Relaxed structures from a DFT study of HCl adsorbed on hydroxylated monoclinic HfO2(001), with 7.6 bridging OH per nm²

They can include metastable forms and reference structures, such as a clean host or a free molecule. Learned potentials proposed many of the starting structures, and made any amorphous part.

A slab (ClH17Hf32O72), relaxed in r2SCAN+rVV10 with the first 36 atoms held:
122
Lattice="10.179 0 0 0 10.3684 0 0 0 28" pbc="T T F"
H 3.292 1.962 5
H 8.381 1.962 5.001
H 3.289 7.146 5
H 8.379 7.145 5
O 3.831 1.323 5.473
O 8.92 1.323 5.473
O 3.829 6.508 5.472
O 8.919 6.507 5.472
H 0.565 0.193 5.641
H 5.654 0.192 5.641
H 0.564 5.377 5.64
H 5.653 5.374 5.643
O 4.339 3.885 5.775
O 9.429 3.885 5.775
O 4.34 9.069 5.774
O 9.429 9.069 5.774
O 1.188 0.791 6.1
O 6.277 0.791 6.099
O 1.187 5.975 6.099
O 6.276 5.973 6.1
Hf 2.993 4.966 6.691
Hf 8.083 4.966 6.691
Hf 2.994 10.15 6.691
Hf 8.083 10.15 6.691
Hf 5.069 2.405 6.925
Hf 10.159 2.406 6.925
Hf 5.069 7.59 6.924
Hf 10.158 7.59 6.924
O 1.733 3.438 7.218
O 6.823 3.437 7.218
O 1.733 8.621 7.218
O 6.823 8.621 7.218
O 3.591 1.225 8.029
O 8.681 1.225 8.029
O 3.591 6.409 8.028
O 8.681 6.409 8.028
O 4.034 3.885 8.307
O 9.123 3.885 8.308
O 4.032 9.07 8.317
O 9.126 9.073 8.315
O 0.814 1.644 8.842
O 5.907 1.636 8.828
O 0.814 6.83 8.834
O 5.909 6.824 8.823
Hf 2.465 2.772 9.202
Hf 7.553 2.767 9.199
Hf 2.457 7.962 9.21
Hf 7.552 7.956 9.199
Hf 4.694 5.407 9.649
Hf 9.79 5.398 9.646
Hf 4.699 0.218 9.654
Hf 9.801 0.213 9.669
O 6.377 4.25 9.941
O 1.297 4.256 9.94
O 6.386 9.442 9.947
O 1.306 9.449 9.963
O 3.128 1.327 10.606
O 8.219 1.326 10.614
O 3.124 6.515 10.599
O 8.223 6.509 10.584
O 3.619 3.84 10.866
O 8.704 3.836 10.865
O 3.628 9.034 10.897
O 8.712 9.023 10.88
O 5.466 0.921 11.512
O 0.364 6.082 11.521
O 5.459 6.112 11.501
O 0.357 0.89 11.562
Hf 2.054 4.945 11.814
Hf 7.144 4.966 11.79
Hf 7.135 10.13 11.818
Hf 2.081 10.141 11.865
Hf 4.267 2.382 12.268
Hf 9.354 2.389 12.274
Hf 4.283 7.585 12.283
Hf 9.409 7.583 12.26
O 0.826 3.511 12.617
O 5.916 3.553 12.641
O 0.897 8.676 12.618
O 5.967 8.679 12.616
O 7.83 6.46 13.145
O 2.712 1.306 13.193
O 7.757 1.269 13.223
O 2.707 6.471 13.171
O 3.147 3.952 13.412
O 8.233 3.953 13.41
O 8.29 9.117 13.436
O 3.206 9.161 13.505
O 5.018 1.738 14.209
O 5.038 6.845 14.204
O 10.008 1.772 14.27
O 10.109 6.94 14.257
Hf 1.638 2.749 14.527
Hf 6.71 2.828 14.484
Hf 1.713 7.942 14.548
Hf 6.774 7.891 14.503
Hf 8.853 0.153 14.772
Hf 3.739 5.365 14.783
Hf 8.862 5.396 14.765
Hf 3.751 0.271 14.973
O 0.483 4.404 15.349
O 5.577 4.404 15.35
O 5.528 9.386 15.271
O 0.454 9.592 15.269
H 1.087 10.287 15.617
O 2.15 1.208 15.665
O 2.402 6.438 15.718
O 7.524 6.468 15.708
O 7.504 1.317 15.811
H 1.118 5.021 15.774
H 6.202 5.006 15.804
O 2.958 3.745 15.932
O 8.012 3.829 15.936
O 2.845 9.007 16.036
O 7.966 9.059 16.017
H 5.867 9.66 16.135
H 8.548 3.219 16.446
H 6.875 1.074 16.52
H 3.452 3.147 16.509
H 8.482 8.419 16.516
H 3.301 8.424 16.645
Cl 4.803 1.095 17.227

A slab (ClH17Hf32O72), relaxed in r2SCAN+rVV10 with the first 36 atoms held:
122
Lattice="10.179 0 0 0 10.3684 0 0 0 28" pbc="T T F"
H 3.292 1.962 5
H 8.381 1.962 5.001
H 3.289 7.146 5
H 8.379 7.145 5
O 3.831 1.323 5.473
O 8.92 1.323 5.473
O 3.829 6.508 5.472
O 8.919 6.507 5.472
H 0.565 0.193 5.641
H 5.654 0.192 5.641
H 0.564 5.377 5.64
H 5.653 5.374 5.643
O 4.339 3.885 5.775
O 9.429 3.885 5.775
O 4.34 9.069 5.774
O 9.429 9.069 5.774
O 1.188 0.791 6.1
O 6.277 0.791 6.099
O 1.187 5.975 6.099
O 6.276 5.973 6.1
Hf 2.993 4.966 6.691
Hf 8.083 4.966 6.691
Hf 2.994 10.15 6.691
Hf 8.083 10.15 6.691
Hf 5.069 2.405 6.925
Hf 10.159 2.406 6.925
Hf 5.069 7.59 6.924
Hf 10.158 7.59 6.924
O 1.733 3.438 7.218
O 6.823 3.437 7.218
O 1.733 8.621 7.218
O 6.823 8.621 7.218
O 3.591 1.225 8.029
O 8.681 1.225 8.029
O 3.591 6.409 8.028
O 8.681 6.409 8.028
O 4.03 3.888 8.319
O 9.129 3.887 8.31
O 4.034 9.069 8.306
O 9.123 9.07 8.308
O 0.815 1.644 8.831
O 5.906 1.645 8.831
O 0.82 6.824 8.834
O 5.899 6.83 8.838
Hf 2.456 2.778 9.207
Hf 7.554 2.773 9.199
Hf 2.466 7.955 9.204
Hf 7.552 7.953 9.197
Hf 4.702 0.216 9.648
Hf 9.783 0.219 9.649
Hf 4.695 5.403 9.662
Hf 9.802 5.397 9.659
O 6.388 4.268 9.931
O 1.293 9.44 9.938
O 6.387 9.442 9.936
O 1.305 4.26 9.969
O 3.127 1.33 10.594
O 8.219 1.328 10.592
O 3.119 6.513 10.632
O 8.225 6.51 10.597
O 3.62 3.847 10.897
O 8.719 3.839 10.868
O 3.621 9.02 10.862
O 8.703 9.024 10.87
O 0.371 0.913 11.51
O 5.444 0.897 11.521
O 0.372 6.09 11.541
O 5.447 6.082 11.533
Hf 7.14 4.934 11.811
Hf 7.133 10.125 11.813
Hf 2.065 10.153 11.789
Hf 2.073 4.958 11.864
Hf 4.289 2.4 12.275
Hf 9.391 2.399 12.264
Hf 4.285 7.574 12.288
Hf 9.343 7.565 12.256
O 0.893 3.496 12.627
O 5.973 3.465 12.579
O 0.825 8.722 12.615
O 5.931 8.7 12.622
O 2.709 1.293 13.168
O 7.818 1.261 13.153
O 7.774 6.448 13.162
O 2.69 6.478 13.281
O 8.271 3.926 13.416
O 8.245 9.109 13.441
O 3.147 9.158 13.396
O 3.22 3.975 13.497
O 5.014 1.712 14.238
O 10.103 1.735 14.243
O 4.992 6.946 14.232
O 10.075 6.93 14.217
Hf 1.694 2.737 14.538
Hf 6.787 2.718 14.5
Hf 1.605 8.014 14.456
Hf 6.765 7.94 14.568
Hf 3.751 0.195 14.781
Hf 8.84 0.203 14.781
Hf 8.815 5.384 14.775
Hf 3.816 5.42 14.917
O 5.62 4.364 15.173
O 0.422 4.331 15.316
O 0.501 9.606 15.335
O 5.566 9.572 15.354
O 2.357 1.212 15.709
O 7.504 1.283 15.706
H 1.038 4.975 15.723
O 7.557 6.523 15.719
H 1.137 10.261 15.717
O 2.069 6.402 15.774
H 6.187 10.167 15.82
H 6.105 4.818 15.886
O 2.963 8.895 15.904
O 2.908 3.804 15.966
O 7.96 3.841 15.978
O 8.019 9.051 16.002
H 3.594 8.335 16.382
H 8.488 3.216 16.481
H 8.495 8.389 16.508
H 2.337 6.583 16.688
H 3.091 3.472 16.847
Cl 4.52 6.269 17.247

A slab (ClH17Hf32O72), relaxed in r2SCAN+rVV10 with the first 36 atoms held:
122
Lattice="10.179 0 0 0 10.3684 0 0 0 28" pbc="T T F"
H 3.292 1.962 5
H 8.381 1.962 5.001
H 3.289 7.146 5
H 8.379 7.145 5
O 3.831 1.323 5.473
O 8.92 1.323 5.473
O 3.829 6.508 5.472
O 8.919 6.507 5.472
H 0.565 0.193 5.641
H 5.654 0.192 5.641
H 0.564 5.377 5.64
H 5.653 5.374 5.643
O 4.339 3.885 5.775
O 9.429 3.885 5.775
O 4.34 9.069 5.774
O 9.429 9.069 5.774
O 1.188 0.791 6.1
O 6.277 0.791 6.099
O 1.187 5.975 6.099
O 6.276 5.973 6.1
Hf 2.993 4.966 6.691
Hf 8.083 4.966 6.691
Hf 2.994 10.15 6.691
Hf 8.083 10.15 6.691
Hf 5.069 2.405 6.925
Hf 10.159 2.406 6.925
Hf 5.069 7.59 6.924
Hf 10.158 7.59 6.924
O 1.733 3.438 7.218
O 6.823 3.437 7.218
O 1.733 8.621 7.218
O 6.823 8.621 7.218
O 3.591 1.225 8.029
O 8.681 1.225 8.029
O 3.591 6.409 8.028
O 8.681 6.409 8.028
O 4.034 3.886 8.309
O 9.124 3.885 8.307
O 4.039 9.072 8.309
O 9.119 9.072 8.318
O 0.81 1.646 8.839
O 5.909 1.64 8.834
O 0.816 6.83 8.831
O 5.904 6.829 8.831
Hf 2.463 2.769 9.197
Hf 7.556 2.771 9.204
Hf 2.465 7.957 9.199
Hf 7.546 7.962 9.206
Hf 4.694 5.403 9.649
Hf 9.791 5.401 9.647
Hf 4.713 0.213 9.66
Hf 9.785 0.218 9.662
O 1.298 4.259 9.936
O 6.383 4.256 9.937
O 1.3 9.452 9.931
O 6.396 9.445 9.968
O 3.136 1.325 10.597
O 8.209 1.329 10.632
O 3.13 6.513 10.592
O 8.217 6.514 10.593
O 3.614 3.84 10.871
O 8.711 3.835 10.862
O 3.63 9.023 10.867
O 8.71 9.031 10.896
O 0.358 0.897 11.534
O 5.461 0.905 11.542
O 0.354 6.081 11.521
O 5.461 6.097 11.51
Hf 2.044 4.941 11.813
Hf 7.155 4.969 11.789
Hf 2.051 10.118 11.811
Hf 7.163 10.142 11.864
Hf 4.255 2.381 12.256
Hf 9.375 2.39 12.288
Hf 4.302 7.583 12.264
Hf 9.379 7.585 12.275
O 0.842 3.515 12.622
O 5.916 3.538 12.614
O 0.885 8.649 12.579
O 5.983 8.68 12.627
O 2.686 1.264 13.162
O 2.729 6.445 13.153
O 7.8 6.478 13.168
O 7.78 1.293 13.281
O 3.157 3.925 13.441
O 8.237 3.974 13.395
O 3.183 9.111 13.416
O 8.31 9.16 13.497
O 4.987 1.747 14.217
O 10.083 1.762 14.232
O 5.014 6.919 14.244
O 10.105 6.896 14.238
Hf 6.696 2.83 14.456
Hf 1.699 7.903 14.499
Hf 6.785 7.92 14.538
Hf 1.677 2.755 14.568
Hf 3.727 0.2 14.775
Hf 3.752 5.387 14.781
Hf 8.842 5.38 14.78
Hf 8.906 0.236 14.917
O 0.532 9.548 15.173
O 5.591 4.422 15.335
O 5.514 9.516 15.314
O 0.478 4.388 15.354
O 2.47 1.338 15.718
H 6.227 5.077 15.717
O 7.45 6.397 15.709
O 2.415 6.467 15.706
H 6.129 10.158 15.725
O 7.159 1.219 15.774
H 1.099 4.983 15.82
O 8.054 3.711 15.903
H 1.019 10.004 15.883
O 2.93 3.867 16.002
O 2.873 9.025 15.977
O 7.998 8.988 15.967
H 8.685 3.152 16.382
H 3.408 3.205 16.507
H 3.4 8.401 16.481
H 7.428 1.4 16.688
H 8.188 8.651 16.843
Cl 9.611 1.084 17.247

A slab (ClH17Hf32O72), relaxed in r2SCAN+rVV10 with the first 36 atoms held:
122
Lattice="10.179 0 0 0 10.3684 0 0 0 28" pbc="T T F"
H 3.292 1.962 5
H 8.381 1.962 5.001
H 3.289 7.146 5
H 8.379 7.145 5
O 3.831 1.323 5.473
O 8.92 1.323 5.473
O 3.829 6.508 5.472
O 8.919 6.507 5.472
H 0.565 0.193 5.641
H 5.654 0.192 5.641
H 0.564 5.377 5.64
H 5.653 5.374 5.643
O 4.339 3.885 5.775
O 9.429 3.885 5.775
O 4.34 9.069 5.774
O 9.429 9.069 5.774
O 1.188 0.791 6.1
O 6.277 0.791 6.099
O 1.187 5.975 6.099
O 6.276 5.973 6.1
Hf 2.993 4.966 6.691
Hf 8.083 4.966 6.691
Hf 2.994 10.15 6.691
Hf 8.083 10.15 6.691
Hf 5.069 2.405 6.925
Hf 10.159 2.406 6.925
Hf 5.069 7.59 6.924
Hf 10.158 7.59 6.924
O 1.733 3.438 7.218
O 6.823 3.437 7.218
O 1.733 8.621 7.218
O 6.823 8.621 7.218
O 3.591 1.225 8.029
O 8.681 1.225 8.029
O 3.591 6.409 8.028
O 8.681 6.409 8.028
O 4.033 3.888 8.315
O 9.123 3.886 8.312
O 4.034 9.071 8.312
O 9.122 9.072 8.312
O 0.815 1.643 8.834
O 5.907 1.638 8.831
O 0.816 6.826 8.833
O 5.906 6.824 8.832
Hf 2.462 2.772 9.204
Hf 7.552 2.771 9.202
Hf 2.462 7.956 9.203
Hf 7.552 7.954 9.202
Hf 4.698 0.219 9.656
Hf 9.788 0.218 9.655
Hf 4.697 5.405 9.656
Hf 9.791 5.4 9.655
O 1.297 9.443 9.947
O 1.297 4.255 9.953
O 6.381 4.254 9.951
O 6.379 9.434 9.955
O 3.128 1.328 10.599
O 8.219 1.327 10.595
O 3.129 6.512 10.597
O 8.221 6.509 10.595
O 3.621 3.841 10.884
O 8.711 3.839 10.876
O 3.623 9.025 10.878
O 8.708 9.024 10.875
O 0.362 0.909 11.532
O 5.454 0.914 11.527
O 0.366 6.09 11.528
O 5.456 6.102 11.53
Hf 7.139 4.946 11.818
Hf 2.06 4.952 11.827
Hf 2.054 10.134 11.82
Hf 7.143 10.135 11.82
Hf 4.281 2.397 12.278
Hf 9.38 2.403 12.273
Hf 4.292 7.592 12.28
Hf 9.377 7.58 12.267
O 0.857 3.519 12.638
O 5.939 3.513 12.634
O 0.854 8.695 12.619
O 5.939 8.72 12.658
O 2.701 1.288 13.176
O 7.805 1.282 13.165
O 2.723 6.473 13.171
O 7.791 6.471 13.166
O 8.254 3.946 13.43
O 3.165 9.139 13.436
O 8.263 9.13 13.439
O 3.174 3.957 13.456
O 10.086 6.928 14.245
O 5.002 1.731 14.264
O 10.084 1.762 14.279
O 5.006 6.946 14.277
Hf 6.761 2.755 14.537
Hf 1.672 7.936 14.532
Hf 6.79 7.914 14.544
Hf 1.676 2.77 14.556
Hf 3.727 0.213 14.802
Hf 8.836 0.209 14.787
Hf 3.747 5.41 14.816
Hf 8.851 5.379 14.784
O 5.571 4.385 15.344
O 0.464 9.571 15.334
O 0.484 4.4 15.356
O 5.56 9.602 15.441
O 2.395 1.301 15.726
O 7.446 1.255 15.702
O 2.344 6.451 15.703
O 7.52 6.46 15.71
H 6.22 10.282 15.728
H 1.11 5.03 15.777
H 6.184 4.968 15.835
H 1.089 10.157 15.803
O 8.013 3.817 15.977
O 2.924 3.851 16.007
O 2.897 9.014 15.957
O 8.005 9.019 15.988
H 3.452 3.213 16.492
H 8.523 3.198 16.504
H 8.523 8.389 16.494
H 3.286 8.447 16.635
H 5.387 8.707 16.846
Cl 5.15 7.801 17.803

A slab (ClH17Hf32O72), relaxed in r2SCAN+rVV10 with the first 36 atoms held:
122
Lattice="10.179 0 0 0 10.3684 0 0 0 28" pbc="T T F"
H 3.292 1.962 5
H 8.381 1.962 5.001
H 3.289 7.146 5
H 8.379 7.145 5
O 3.831 1.323 5.473
O 8.92 1.323 5.473
O 3.829 6.508 5.472
O 8.919 6.507 5.472
H 0.565 0.193 5.641
H 5.654 0.192 5.641
H 0.564 5.377 5.64
H 5.653 5.374 5.643
O 4.339 3.885 5.775
O 9.429 3.885 5.775
O 4.34 9.069 5.774
O 9.429 9.069 5.774
O 1.188 0.791 6.1
O 6.277 0.791 6.099
O 1.187 5.975 6.099
O 6.276 5.973 6.1
Hf 2.993 4.966 6.691
Hf 8.083 4.966 6.691
Hf 2.994 10.15 6.691
Hf 8.083 10.15 6.691
Hf 5.069 2.405 6.925
Hf 10.159 2.406 6.925
Hf 5.069 7.59 6.924
Hf 10.158 7.59 6.924
O 1.733 3.438 7.218
O 6.823 3.437 7.218
O 1.733 8.621 7.218
O 6.823 8.621 7.218
O 3.591 1.225 8.029
O 8.681 1.225 8.029
O 3.591 6.409 8.028
O 8.681 6.409 8.028
O 4.033 3.887 8.313
O 9.124 3.887 8.312
O 4.034 9.072 8.311
O 9.123 9.071 8.314
O 0.815 1.641 8.834
O 5.903 1.647 8.837
O 0.816 6.825 8.832
O 5.902 6.831 8.837
Hf 2.462 2.771 9.203
Hf 7.553 2.771 9.202
Hf 2.462 7.956 9.201
Hf 7.552 7.956 9.204
Hf 4.701 0.218 9.655
Hf 9.788 0.218 9.657
Hf 4.699 5.4 9.655
Hf 9.79 5.402 9.654
O 6.389 4.26 9.943
O 1.295 9.44 9.949
O 6.394 9.452 9.941
O 1.296 4.256 9.951
O 3.132 1.328 10.597
O 8.218 1.327 10.599
O 3.129 6.512 10.597
O 8.22 6.511 10.595
O 3.621 3.84 10.878
O 8.713 3.838 10.876
O 3.623 9.023 10.871
O 8.713 9.025 10.887
O 0.364 0.908 11.532
O 5.449 0.896 11.542
O 0.365 6.092 11.531
O 5.446 6.077 11.534
Hf 2.054 4.947 11.823
Hf 7.147 4.949 11.816
Hf 2.056 10.132 11.818
Hf 7.145 10.129 11.824
Hf 4.287 2.402 12.274
Hf 9.376 2.4 12.273
Hf 4.285 7.581 12.264
Hf 9.383 7.584 12.278
O 0.855 3.512 12.633
O 5.952 3.506 12.623
O 0.859 8.701 12.635
O 5.971 8.659 12.593
O 2.708 1.283 13.169
O 7.804 1.277 13.175
O 2.713 6.467 13.172
O 7.805 6.463 13.166
O 8.26 3.946 13.435
O 3.171 3.951 13.442
O 3.177 9.133 13.429
O 8.267 9.126 13.468
O 4.988 1.781 14.271
O 10.085 1.752 14.277
O 4.999 6.945 14.264
O 10.1 6.937 14.267
Hf 6.763 2.767 14.539
Hf 1.692 7.94 14.548
Hf 6.758 7.934 14.53
Hf 1.679 2.761 14.552
Hf 3.744 0.222 14.782
Hf 8.834 0.221 14.801
Hf 3.747 5.4 14.799
Hf 8.846 5.395 14.787
O 5.612 9.637 15.229
O 0.483 4.394 15.348
O 5.577 4.405 15.335
O 0.469 9.561 15.359
H 6.215 10.303 15.635
O 2.392 1.295 15.717
O 7.46 1.277 15.715
O 2.386 6.467 15.717
O 7.517 6.491 15.707
H 1.104 5.002 15.801
H 6.189 4.992 15.822
H 1.089 10.158 15.825
O 2.924 3.847 15.995
O 8.006 3.841 15.983
O 2.952 9.029 15.973
O 7.991 9.031 16.067
H 8.617 8.364 16.372
H 3.441 3.21 16.494
H 8.512 3.225 16.517
H 3.473 8.466 16.553
H 6.758 8.746 17.397
Cl 5.8 8.327 18.194

A slab (ClH17Hf32O72), relaxed in r2SCAN+rVV10 with the first 36 atoms held:
122
Lattice="10.179 0 0 0 10.3684 0 0 0 28" pbc="T T F"
H 3.292 1.962 5
H 8.381 1.962 5.001
H 3.289 7.146 5
H 8.379 7.145 5
O 3.831 1.323 5.473
O 8.92 1.323 5.473
O 3.829 6.508 5.472
O 8.919 6.507 5.472
H 0.565 0.193 5.641
H 5.654 0.192 5.641
H 0.564 5.377 5.64
H 5.653 5.374 5.643
O 4.339 3.885 5.775
O 9.429 3.885 5.775
O 4.34 9.069 5.774
O 9.429 9.069 5.774
O 1.188 0.791 6.1
O 6.277 0.791 6.099
O 1.187 5.975 6.099
O 6.276 5.973 6.1
Hf 2.993 4.966 6.691
Hf 8.083 4.966 6.691
Hf 2.994 10.15 6.691
Hf 8.083 10.15 6.691
Hf 5.069 2.405 6.925
Hf 10.159 2.406 6.925
Hf 5.069 7.59 6.924
Hf 10.158 7.59 6.924
O 1.733 3.438 7.218
O 6.823 3.437 7.218
O 1.733 8.621 7.218
O 6.823 8.621 7.218
O 3.591 1.225 8.029
O 8.681 1.225 8.029
O 3.591 6.409 8.028
O 8.681 6.409 8.028
O 4.034 3.885 8.308
O 9.124 3.885 8.307
O 4.037 9.073 8.315
O 9.121 9.07 8.317
O 0.818 1.638 8.828
O 5.904 1.644 8.841
O 0.819 6.824 8.824
O 5.904 6.831 8.834
Hf 2.464 2.768 9.199
Hf 7.555 2.772 9.201
Hf 2.462 7.957 9.199
Hf 7.547 7.963 9.21
Hf 4.701 5.398 9.645
Hf 9.784 5.407 9.649
Hf 4.711 0.213 9.669
Hf 9.789 0.219 9.654
O 1.289 4.251 9.941
O 6.387 4.257 9.94
O 1.298 9.444 9.946
O 6.396 9.449 9.963
O 3.13 1.327 10.615
O 8.219 1.327 10.606
O 3.135 6.51 10.584
O 8.214 6.515 10.599
O 3.615 3.837 10.865
O 8.709 3.84 10.866
O 3.624 9.024 10.88
O 8.718 9.034 10.897
O 0.376 0.921 11.514
O 0.37 6.111 11.501
O 5.454 6.083 11.52
O 5.447 0.892 11.561
Hf 7.145 4.946 11.813
Hf 2.055 4.967 11.79
Hf 2.047 10.131 11.818
Hf 7.172 10.143 11.864
Hf 4.265 2.39 12.275
Hf 9.357 2.383 12.268
Hf 4.321 7.584 12.26
Hf 9.373 7.586 12.283
O 5.916 3.513 12.617
O 0.829 3.552 12.64
O 0.88 8.677 12.613
O 5.987 8.678 12.618
O 2.742 6.462 13.144
O 2.669 1.271 13.223
O 7.803 1.308 13.193
O 7.797 6.473 13.171
O 3.146 3.954 13.41
O 8.238 3.954 13.412
O 3.202 9.118 13.435
O 8.297 9.163 13.505
O 10.106 1.744 14.21
O 10.128 6.849 14.204
O 4.921 1.773 14.27
O 5.021 6.942 14.257
Hf 1.623 2.83 14.484
Hf 6.729 2.751 14.527
Hf 1.686 7.893 14.501
Hf 6.805 7.944 14.548
Hf 3.764 0.155 14.773
Hf 3.774 5.398 14.764
Hf 8.83 5.368 14.783
Hf 8.841 0.273 14.972
O 0.49 4.409 15.346
O 0.445 9.395 15.26
O 5.545 9.594 15.271
O 5.574 4.405 15.351
H 6.178 10.289 15.619
O 7.241 1.21 15.666
O 7.493 6.441 15.718
O 2.435 6.468 15.707
O 2.417 1.32 15.812
H 1.115 5.015 15.794
H 6.209 5.022 15.775
O 8.05 3.748 15.932
O 2.925 3.831 15.936
O 7.942 9.009 16.034
O 2.878 9.06 16.017
H 0.783 9.672 16.123
H 3.46 3.223 16.449
H 1.788 1.077 16.522
H 8.543 3.151 16.51
H 3.395 8.421 16.517
H 8.393 8.429 16.649
Cl 9.895 1.086 17.229
